Relaxed point defects in Ag3AsS4 (Pmn21)

Each is one defect in a periodic cell, named by the atoms that it adds and removes. Nearby atoms may have rearranged, and its site needn't be the most stable one. Unless it was free, the lattice is the bulk crystal's, which may come from another functional.

One S vacancy (Ag18As6S23, charge -2), loosely relaxed in r2SCAN:
47
Lattice="0 6.9903 -6.613 7.8169 0 -6.613 -7.8169 -6.9903 -6.613" pbc="T T T"
Ag 2.531 2.564 -16.876
As 0 -1.061 -16.688
S -1.903 -2.166 -16.123
Ag -2.344 -2.059 -13.692
Ag 1.852 -2.487 -13.466
As -3.953 0.942 -13.527
Ag 5.803 4.826 -13.489
As 3.883 1.25 -13.4
Ag 0.162 -6.4 -13.28
S -1.922 -4.715 -13.082
S 2.139 2.513 -12.797
Ag 0.019 1.235 -12.692
S -2.225 2.262 -12.735
S 3.646 -0.733 -12.508
S -0.019 -1.267 -12.194
S -3.787 -0.999 -12.026
Ag -2.464 -3.93 -10.837
Ag -2.029 1.999 -10.264
Ag 1.86 2.261 -10.26
Ag 6.119 2.391 -10.221
As 0.108 -1.205 -10.011
Ag 4.09 -1.123 -10.004
Ag 3.989 6.424 -9.941
Ag -4.024 -1.762 -9.627
S 1.914 4.76 -9.469
S -1.72 4.494 -9.366
S -3.866 -5.159 -9.267
S -6.393 -2.603 -9.281
S 1.948 -2.235 -9.273
S 0.027 0.847 -9.219
S 3.983 1.285 -9.175
S -1.459 -2.417 -9.102
S -4.009 0.92 -8.963
As 3.99 1.301 -6.985
Ag 2.355 5.013 -6.979
Ag 1.945 -1.887 -6.773
Ag -2.517 -2.345 -6.738
Ag 0.115 0.939 -6.575
S 2.181 2.415 -6.366
S -2.1 2.297 -6.16
S -5.739 -4.858 -6.016
S 4.003 -0.665 -6.029
S -0.218 -1.415 -5.658
S 0.107 5.295 -5.637
Ag 1.79 2.063 -3.902
As 0.009 -1.314 -3.47
S -0.018 0.717 -2.687

One S vacancy (Ag18As6S23, charge -1, atomic moments summing to 0.7 μB), relaxed in r2SCAN:
47
Lattice="0 6.9903 -6.613 7.8169 0 -6.613 -7.8169 -6.9903 -6.613" pbc="T T T"
Ag 2.399 2.568 -16.91
As 0.032 -1.109 -16.744
Ag -2.174 -2.209 -13.742
Ag 1.9 -2.249 -13.581
Ag 5.76 4.788 -13.524
As -3.957 1.21 -13.442
As 3.882 1.285 -13.445
Ag 0.084 -6.26 -13.24
S -2.015 -4.694 -12.848
S 2.118 2.486 -12.822
Ag 0.033 1.166 -12.687
S -2.131 2.384 -12.713
S 3.665 -0.688 -12.53
S -3.756 -0.832 -12.414
S -0.104 -1.306 -12.244
Ag -2.497 -4.148 -10.508
Ag 1.856 2.108 -10.328
Ag 6.191 2.193 -10.278
Ag -1.911 2.137 -10.227
As -0.016 -1.227 -10.051
Ag 3.898 -1.029 -9.951
Ag -3.987 -1.404 -9.933
Ag 3.907 5.803 -9.943
S 6.077 4.601 -9.546
S -6.151 -2.497 -9.413
S -1.823 4.618 -9.413
S 1.778 4.551 -9.424
S 1.79 -2.26 -9.276
S 0.004 0.808 -9.223
S -3.734 -5.789 -9.144
S -1.714 -2.278 -9.137
S 3.995 1.362 -9.081
S -3.963 1.093 -9.031
Ag 2.252 4.921 -6.963
As 3.954 1.294 -6.885
Ag 2.044 -1.963 -6.797
Ag -2.351 -2.196 -6.62
Ag 0.09 1.019 -6.605
S -2.112 2.316 -6.161
S 2.175 2.406 -6.187
S -5.878 -4.625 -6.052
S 4.005 -0.689 -5.967
S -0.104 -1.334 -5.652
S 0.073 5.395 -5.718
Ag 2.012 2.08 -3.699
As -0.001 -1.313 -3.461
S 0.082 0.708 -2.648

One Ag vacancy (Ag17As6S24, charge -1), loosely relaxed in r2SCAN:
47
Lattice="0 6.9903 -6.613 7.8169 0 -6.613 -7.8169 -6.9903 -6.613" pbc="T T T"
As 0.005 -1.27 -16.707
S -1.802 -2.364 -16.025
S 0.183 0.746 -15.971
Ag 5.676 4.807 -13.572
Ag -2.068 -2.168 -13.516
Ag 2.142 -2.199 -13.537
Ag 0.048 1.032 -13.401
As -3.934 1.335 -13.413
As 3.889 1.312 -13.444
Ag 0.11 -5.936 -13.145
S -2.085 -4.631 -12.708
S -2.086 2.347 -12.737
S 2.124 2.406 -12.667
S -3.881 -0.693 -12.566
S 0.034 -1.292 -12.301
Ag -1.678 -4.837 -10.194
Ag -1.993 2.082 -10.223
Ag 1.851 2.081 -10.215
Ag 6.098 2.173 -10.248
As 0.022 -1.288 -10.102
Ag 3.779 -1.063 -9.914
Ag -3.956 -0.949 -9.915
Ag 3.859 5.953 -9.914
S -1.826 -2.333 -9.472
S -1.846 4.614 -9.45
S 1.733 -2.477 -9.44
S -6.044 -2.419 -9.42
S 1.757 4.577 -9.4
S -0.07 0.749 -9.26
S -3.851 -5.644 -9.009
S 3.964 1.333 -8.99
S -4.114 1.417 -8.984
Ag -2.135 -2.203 -6.972
Ag 2.08 -2.139 -6.983
Ag 2.09 4.885 -6.922
As 3.931 1.304 -6.794
Ag 0.022 1.016 -6.638
S -2.109 2.368 -6.128
S 2.132 2.398 -6.112
S -5.642 -4.591 -5.978
S -3.877 -0.69 -5.937
S 3.91 -0.706 -5.927
S -0.017 -1.352 -5.69
S -0.043 5.624 -5.685
Ag 1.823 2.1 -3.625
As -0.03 -1.319 -3.495
S -0.004 0.68 -2.589

One As vacancy (Ag18As5S24, charge -5), loosely relaxed in r2SCAN:
47
Lattice="0 6.9903 -6.613 7.8169 0 -6.613 -7.8169 -6.9903 -6.613" pbc="T T T"
As -0.042 -1.298 -16.835
Ag 2.202 2.428 -16.794
S 0.15 0.772 -16.094
Ag -1.58 -2.167 -13.784
Ag 1.696 -2.078 -13.808
Ag 5.603 4.692 -13.572
Ag -0.039 0.578 -13.423
As -3.824 1.202 -13.351
As 3.961 1.175 -13.421
Ag 0.082 -5.762 -13.137
S 2.166 2.331 -12.884
S -2.118 -4.519 -12.695
S -3.812 -0.871 -12.644
S -2.034 2.103 -12.513
S 0.059 -1.547 -12.142
Ag 1.363 1.521 -10.805
Ag -1.535 -4.556 -10.063
Ag -3.748 -1.136 -10.1
Ag 3.256 -0.882 -10.097
Ag 5.714 1.97 -10.073
Ag -5.773 -4.843 -9.969
Ag 3.665 5.813 -9.812
S -5.927 -2.305 -9.624
Ag -1.422 2.61 -9.605
S 5.906 4.577 -9.595
S 1.593 4.53 -9.388
S 1.581 -2.409 -9.251
S -0.136 0.618 -9.259
S -1.905 -2.372 -9.212
S -3.722 1.213 -8.968
S -3.728 -5.819 -8.943
S 3.594 1.462 -8.887
Ag 2.202 -1.994 -6.975
Ag 0.111 1.5 -7.036
Ag 2.056 4.792 -6.934
Ag -1.979 -2.418 -6.79
As 3.925 1.345 -6.723
S -5.561 -4.527 -6.118
S -3.92 -0.824 -5.952
S -2.122 2.322 -5.972
S 2.157 2.403 -5.889
S 3.96 -0.664 -5.798
S -0.085 5.725 -5.821
S 0.018 -1.13 -5.659
As -0.068 -1.181 -3.497
S -2.045 -2.017 -2.879
S 0.006 0.841 -2.577

One interstitial S atom (Ag18As6S25, charge -2), loosely relaxed in r2SCAN:
49
Lattice="0 6.9903 -6.613 7.8169 0 -6.613 -7.8169 -6.9903 -6.613" pbc="T T T"
As -0.088 -1.176 -16.699
S -2.042 -1.958 -15.988
S 0.199 0.834 -15.901
Ag 2.461 -1.863 -13.688
Ag -1.934 -1.431 -13.556
As -3.935 1.184 -13.648
As 4.033 1.528 -13.511
Ag 5.78 4.774 -13.55
Ag 0.002 1.041 -13.296
Ag 0.076 -5.654 -13.012
S -2.171 -4.433 -12.892
S -2.153 2.359 -12.893
S 2.132 2.422 -12.642
S 4.044 -0.462 -12.467
S 5.763 2.523 -12.426
S 0.248 -1.297 -12.247
S -3.827 -1.796 -11.966
S -4.824 -0.101 -11.337
Ag -1.469 -4.84 -10.536
Ag 2.205 -4.362 -10.429
Ag -2.024 2.101 -10.403
Ag 1.824 2.236 -10.184
As 0.138 -1.192 -10.061
Ag 4.076 -0.958 -9.971
Ag 3.658 6.371 -10.043
Ag 6.023 2.482 -9.925
S -4.007 0.75 -9.645
Ag -3.997 -2.628 -9.517
S -1.788 4.501 -9.4
S -3.786 -5.196 -9.272
S 1.99 -2.171 -9.285
S -0.072 0.84 -9.253
S 1.816 4.739 -9.335
S -1.399 -2.506 -9.247
S -6.581 -2.644 -9.147
S 3.898 1.39 -8.992
Ag -2.32 -2.145 -6.941
As 3.879 1.351 -6.805
Ag 1.939 4.73 -6.838
Ag 2.096 -2.147 -6.739
Ag -0.298 0.922 -6.674
S -5.608 -4.364 -6.385
S 1.946 2.198 -6.176
S 4.005 -0.673 -6.001
S -0.057 5.838 -5.688
S -0.071 -1.378 -5.624
Ag 1.736 1.829 -3.713
As -0.05 -1.288 -3.439
S -0.131 0.684 -2.488

One interstitial S atom (Ag18As6S25, charge -1, atomic moments summing to 0.7 μB), loosely relaxed in r2SCAN:
49
Lattice="0 6.9903 -6.613 7.8169 0 -6.613 -7.8169 -6.9903 -6.613" pbc="T T T"
As -0.101 -1.186 -16.679
S -2.057 -1.973 -15.99
S 0.259 0.809 -15.873
Ag 2.453 -1.82 -13.743
As -3.922 1.292 -13.652
Ag 5.789 4.798 -13.553
Ag -1.814 -1.676 -13.544
As 3.96 1.516 -13.481
Ag -0.009 1.077 -13.273
Ag 0.083 -5.678 -13.033
S -2.13 2.481 -12.983
S -2.164 -4.456 -12.844
S 2.101 2.439 -12.589
S 5.713 2.529 -12.47
S 3.995 -0.466 -12.436
S 0.257 -1.261 -12.233
S -3.813 -1.813 -11.973
S -4.76 -0.109 -11.358
Ag -1.759 2.113 -10.577
Ag -1.403 -4.869 -10.506
Ag 2.232 -4.304 -10.434
Ag 1.751 2.209 -10.129
As 0.107 -1.207 -10.046
Ag 5.996 2.446 -9.975
Ag 3.621 6.311 -10.037
Ag 4.044 -0.943 -9.927
S -3.871 0.826 -9.829
Ag -4.077 -2.706 -9.582
S -1.809 4.511 -9.406
S -3.772 -5.258 -9.272
S -1.461 -2.51 -9.287
S 1.776 4.722 -9.323
S 1.954 -2.164 -9.246
S -0.116 0.809 -9.178
S -6.611 -2.672 -9.12
S 3.877 1.418 -8.973
Ag -2.313 -1.989 -7.023
As 3.876 1.347 -6.786
Ag 1.921 4.702 -6.837
Ag 2.099 -2.142 -6.699
Ag -0.299 0.951 -6.585
S -5.62 -4.333 -6.378
S 1.951 2.203 -6.14
S 4.012 -0.675 -5.989
S -0.039 5.831 -5.663
S -0.075 -1.369 -5.613
Ag 1.734 1.79 -3.692
As -0.073 -1.281 -3.433
S -0.157 0.693 -2.485

One interstitial As atom (Ag18As7S24, charge +3), loosely relaxed in r2SCAN:
49
Lattice="0 6.9903 -6.613 7.8169 0 -6.613 -7.8169 -6.9903 -6.613" pbc="T T T"
Ag 1.872 1.681 -16.912
As -0.071 -1.371 -16.693
S -0.136 0.66 -15.863
Ag 5.688 4.955 -13.668
Ag -2.238 -2.217 -13.621
As 3.944 1.264 -13.556
Ag 2.111 -2.157 -13.464
As -3.912 1.301 -13.381
Ag -0.114 0.762 -13.305
Ag 0.059 -5.997 -13.023
S 2.026 2.261 -13.026
S -2.182 -4.701 -12.868
S -2.061 2.317 -12.734
S -3.85 -0.699 -12.5
S -0.129 -1.544 -12.28
Ag 2.487 3.151 -10.877
Ag -1.923 -5.007 -10.414
Ag 6.257 2.182 -10.426
Ag 4.914 -0.427 -10.267
Ag -1.678 2.09 -10.297
As 2.02 0.255 -10.182
As -0.292 -1.511 -10.11
Ag -4.086 -1.17 -9.934
Ag 4.015 6.129 -9.926
S 5.934 4.534 -9.457
S 1.848 -2.032 -9.449
S -1.696 4.519 -9.448
S -1.953 -2.598 -9.342
S -6.134 -2.448 -9.312
S 1.916 4.791 -9.212
S -0.076 0.579 -9.144
S -3.774 1.229 -9.111
S -3.996 -5.537 -8.954
S 3.622 1.357 -8.96
Ag 2.035 -2.214 -6.976
Ag -2.018 -2.253 -6.819
Ag 2.098 4.851 -6.678
As 3.763 1.224 -6.576
Ag -0.08 1.189 -6.273
S -2.224 2.505 -6.197
S -5.7 -4.595 -6.041
S -3.834 -0.719 -5.988
S 3.871 -0.815 -5.877
S 2.075 2.414 -5.877
S -0.076 5.568 -5.655
S 0.06 -1.282 -5.648
As 0.078 -1.338 -3.447
Ag 1.544 2.064 -3.371
S -0.244 0.615 -2.461

One interstitial As atom (Ag18As7S24, charge +2, atomic moments summing to 0.7 μB), loosely relaxed in r2SCAN:
49
Lattice="0 6.9903 -6.613 7.8169 0 -6.613 -7.8169 -6.9903 -6.613" pbc="T T T"
Ag 1.836 1.702 -16.9
As -0.071 -1.421 -16.695
S -0.101 0.587 -15.809
As 3.936 1.274 -13.653
Ag -2.298 -2.372 -13.58
Ag 5.62 4.963 -13.581
Ag 1.927 -2.2 -13.46
As -3.92 1.305 -13.351
Ag -0.103 0.837 -13.233
S 2.035 2.352 -13.203
Ag 0.002 -6.033 -13.016
S -2.077 2.369 -12.736
S -2.1 -4.7 -12.583
S -3.819 -0.703 -12.495
S -0.211 -1.493 -12.253
Ag 2.496 3.235 -11.017
As 2.013 0.338 -10.458
Ag 6.19 2.132 -10.49
Ag 4.84 -0.478 -10.384
Ag -1.661 2.177 -10.291
Ag -1.89 -4.924 -10.123
As -0.262 -1.442 -10.072
Ag -4.103 -1.211 -9.971
Ag 3.937 5.947 -9.71
S 1.859 -1.981 -9.494
S 3.558 1.472 -9.356
S 5.959 4.453 -9.423
S -1.784 4.59 -9.404
S -6.125 -2.495 -9.323
S -1.923 -2.506 -9.256
S -0.022 0.668 -9.216
S -3.763 1.209 -9.198
S 1.773 4.665 -9.171
S -4.011 -5.636 -8.919
Ag 2.189 -2.037 -7.034
Ag -1.961 -2.168 -6.733
As 3.905 1.173 -6.608
Ag 2.198 4.742 -6.641
Ag 0.037 1.189 -6.324
S -2.172 2.436 -6.297
S -3.946 -0.727 -6.135
S -5.73 -4.622 -6.035
S 2.188 2.357 -5.819
S 3.904 -0.816 -5.654
S -0.032 5.519 -5.651
S 0.111 -1.284 -5.604
As 0.025 -1.306 -3.399
Ag 1.564 2.02 -3.402
S -0.256 0.659 -2.443

S in place of one Ag atom (Ag17As6S25, charge +1), loosely relaxed in r2SCAN:
48
Lattice="0 6.9903 -6.613 7.8169 0 -6.613 -7.8169 -6.9903 -6.613" pbc="T T T"
As -0.036 -1.419 -16.679
S -0.009 0.599 -15.948
Ag -2.37 -2.232 -13.633
Ag 1.874 -1.767 -13.498
As 3.988 1.272 -13.458
Ag 5.736 4.847 -13.527
Ag 0.178 0.965 -13.419
As -3.789 1.373 -13.263
S 2.166 2.365 -12.763
S -2.127 -4.673 -12.7
S -1.922 2.35 -12.676
S -3.852 -0.619 -12.376
S -0.285 -1.274 -12.337
S 1.609 -4.103 -10.565
Ag 1.714 2.124 -10.326
Ag -1.842 -4.948 -10.223
As -0.159 -1.207 -10.167
Ag 5.985 2.036 -10.243
Ag -1.809 2.098 -10.191
Ag 4.36 -0.724 -10.061
Ag 3.892 6.001 -9.9
Ag -3.975 -1.15 -9.798
S 1.96 -2.22 -9.745
S -1.769 -2.435 -9.372
S 5.953 4.506 -9.447
S -1.731 4.571 -9.401
S 1.836 4.553 -9.377
S -6.075 -2.473 -9.276
S 0.015 0.695 -9.147
S -3.901 1.268 -8.991
S 3.815 1.413 -8.954
S -3.904 -5.63 -8.837
Ag 2.215 -2.274 -7.15
Ag -1.991 -2.197 -6.871
Ag 2.354 4.889 -6.936
Ag 7.294 0.488 -6.766
As 3.866 1.283 -6.763
Ag 0.028 1.054 -6.466
S -2.091 2.384 -6.105
S -3.836 -0.74 -5.968
S 2.132 2.423 -6.043
S -5.843 -4.235 -5.9
S 3.866 -0.752 -5.94
S 0.126 -1.364 -5.684
S 0.124 5.385 -5.641
Ag 1.87 2.104 -3.571
As 0.073 -1.356 -3.491
S 0.014 0.669 -2.625

Ag in place of one S atom (Ag19As6S23, charge +1), loosely relaxed in r2SCAN:
48
Lattice="0 6.9903 -6.613 7.8169 0 -6.613 -7.8169 -6.9903 -6.613" pbc="T T T"
Ag 2.418 2.575 -16.911
As -0.019 -1.172 -16.696
Ag -1.377 0.589 -15.303
Ag -2.153 -2.095 -13.753
Ag 2.093 -2.09 -13.644
Ag 5.782 4.81 -13.558
As 3.905 1.281 -13.46
As -3.963 1.245 -13.39
Ag -0.05 -6.018 -13.142
Ag 0.077 0.986 -12.855
S -2.082 2.345 -12.892
S 2.096 2.423 -12.846
S -2.104 -4.548 -12.749
S -3.849 -0.738 -12.506
S 3.794 -0.672 -12.473
S -0.045 -1.444 -12.267
Ag 1.847 2.061 -10.361
Ag -1.766 2.164 -10.367
Ag -2.555 -4.313 -10.337
Ag 6.154 2.034 -10.312
As -0.017 -1.282 -10.061
Ag 3.92 5.581 -9.964
Ag -4.017 -1.233 -9.921
Ag 3.867 -1.05 -9.84
S 6.093 4.461 -9.517
S -6.115 -2.454 -9.444
S 1.745 4.468 -9.378
S -1.829 4.58 -9.443
S -0.004 0.75 -9.252
S -1.79 -2.274 -9.205
S 1.752 -2.32 -9.238
S -3.86 1.173 -9.051
S -3.937 -5.91 -9.001
S 3.982 1.357 -9.024
Ag 2.123 4.86 -6.911
As 3.94 1.309 -6.837
Ag -2.178 -2.107 -6.692
Ag 2.204 -2.048 -6.749
Ag 0.013 1.019 -6.6
S 2.139 2.394 -6.171
S -5.725 -4.616 -6.114
S -2.137 2.358 -6.14
S 4.058 -0.662 -5.892
S 0.006 -1.357 -5.656
S 0.037 5.598 -5.682
Ag 1.676 2.11 -3.755
As 0.007 -1.361 -3.465
S 0.053 0.637 -2.565

Ag in place of one S atom (Ag19As6S23, charge -1), relaxed in r2SCAN:
48
Lattice="0 6.9903 -6.613 7.8169 0 -6.613 -7.8169 -6.9903 -6.613" pbc="T T T"
Ag 1.603 1.742 -17.271
As -0.028 -1.282 -16.742
S -0.209 0.746 -15.924
Ag -2.264 -2.144 -13.617
As 3.754 1.052 -13.562
As -3.984 1.289 -13.576
Ag 5.912 4.482 -13.57
Ag 1.753 -1.882 -13.545
Ag 0.002 0.87 -13.278
Ag -0.14 -5.914 -13.17
S -2.155 2.314 -12.943
Ag 2.407 4.74 -12.9
S 2.023 2.313 -12.815
S -2.186 -4.513 -12.616
S -4.033 -0.688 -12.633
S -0.262 -1.371 -12.17
S 3.677 -1.166 -12.021
Ag -1.979 1.949 -10.481
Ag 3.293 -2.924 -10.375
Ag 1.742 2.02 -10.366
Ag 6.13 2.021 -10.278
Ag 4.012 5.795 -10.168
Ag -5.958 -4.577 -10.109
Ag -1.962 -4.476 -10.062
Ag -3.863 -0.434 -10.058
As 0.049 -1.401 -9.934
Ag 4.639 -0.498 -9.777
S -5.932 -2.111 -9.395
S -1.565 4.546 -9.411
S 6.089 4.494 -9.445
S 1.939 4.557 -9.448
S -2.036 -2.089 -9.302
S -0.109 0.763 -9.319
S -4.142 1.995 -9.157
S -3.946 -5.818 -9.139
S 3.863 1.64 -8.916
Ag 2.036 4.679 -6.919
Ag -2.28 -1.994 -6.824
Ag -0.257 0.893 -6.808
As 3.859 1.4 -6.731
S -5.808 -4.552 -6.396
S 4.217 -0.673 -6.09
S -2.307 2.217 -6.075
S 1.975 2.288 -6.032
S 0.058 -1.368 -5.683
S -0.029 5.662 -5.715
As 0.168 -1.312 -3.493
S 0.107 0.695 -2.59

As in place of one S atom (Ag18As7S23, charge -1), loosely relaxed in r2SCAN:
48
Lattice="0 6.9903 -6.613 7.8169 0 -6.613 -7.8169 -6.9903 -6.613" pbc="T T T"
As 0.046 -1.282 -16.909
Ag 1.647 2.287 -16.813
S -0.068 0.668 -15.936
Ag -2.314 -2.126 -14.014
Ag 2.217 -1.523 -13.978
Ag 5.744 4.884 -13.557
As 3.94 1.34 -13.431
Ag 0.193 0.481 -13.293
As -3.949 1.381 -13.242
Ag 0.057 -5.646 -12.98
S -1.848 2.096 -12.779
S -2.279 -4.509 -12.716
S 2.07 2.289 -12.734
S -3.682 -0.763 -12.554
S 1.497 -3.649 -12.546
As -0.086 -1.969 -12.473
Ag 1.814 1.986 -10.266
Ag 6.175 2.006 -10.258
Ag -1.806 2.086 -10.302
Ag -1.851 -4.752 -10.237
As 0.032 -1.378 -10.036
Ag -3.797 -0.969 -9.964
Ag 3.843 -1.007 -9.977
S 6.06 4.548 -9.746
Ag 3.828 5.912 -9.726
S -5.99 -2.384 -9.638
S 1.75 4.483 -9.37
S -1.846 4.589 -9.419
S -1.79 -2.379 -9.249
S 1.824 -2.333 -9.161
S -0.044 0.673 -9.208
S -3.951 1.413 -9.02
S 3.943 1.353 -8.986
S -3.855 -5.698 -8.892
Ag 2.255 4.832 -6.868
Ag -2.003 -2.45 -6.761
As 3.852 1.289 -6.781
Ag 2.122 -2.166 -6.665
Ag -0.05 0.994 -6.623
S 2.025 2.335 -6.088
S -2.113 2.43 -6.109
S -3.753 -0.674 -5.969
S 0.076 5.86 -5.868
S 3.965 -0.691 -5.846
S -0.029 -1.32 -5.599
Ag 1.893 2.013 -3.568
As -0.011 -1.348 -3.41
S 0.038 0.633 -2.475

As in place of one Ag atom (Ag17As7S24, charge +2), relaxed in r2SCAN:
48
Lattice="0 6.9903 -6.613 7.8169 0 -6.613 -7.8169 -6.9903 -6.613" pbc="T T T"
As 0.036 -1.417 -16.753
As 1.743 2.291 -16.713
S -0.009 0.632 -15.819
Ag -2.074 -2.275 -13.602
Ag 5.774 4.821 -13.557
Ag 2.029 -2.224 -13.536
As -3.797 1.239 -13.438
Ag 0.025 -6.004 -13.266
As 3.804 1.346 -13.326
Ag 0.04 1.021 -13.164
S -2.069 2.417 -12.805
S -2.077 -4.654 -12.711
S -3.783 -0.747 -12.57
S 3.842 -0.694 -12.59
S 2.058 2.436 -12.62
S -0.019 -1.365 -12.287
Ag -1.655 2.175 -10.35
Ag 6.071 2.171 -10.279
Ag -1.78 -4.843 -10.197
As -0.073 -1.301 -10.106
Ag 1.716 2.11 -10.091
Ag 3.999 -0.996 -9.96
Ag -3.997 -0.919 -9.99
Ag 3.849 5.976 -9.981
S 6.006 4.601 -9.476
S -5.978 -2.443 -9.4
S -1.853 -2.379 -9.435
S -1.789 4.583 -9.421
S 1.793 4.585 -9.425
S 1.866 -2.251 -9.309
S -0.118 0.673 -9.153
S -4.071 1.57 -9.183
S -3.909 -5.656 -8.996
S 3.937 1.364 -9.02
Ag -2.181 -2.109 -6.965
Ag 2.191 4.853 -6.963
Ag 2.064 -2.09 -6.804
As 3.942 1.283 -6.821
Ag 0.038 1.066 -6.502
S -2.163 2.366 -6.183
S 2.158 2.401 -6.14
S -5.648 -4.688 -5.999
S 3.979 -0.719 -5.949
S -0.076 -1.336 -5.682
S 0.073 5.601 -5.703
Ag 1.82 2.07 -3.699
As 0.004 -1.316 -3.491
S -0.009 0.701 -2.63
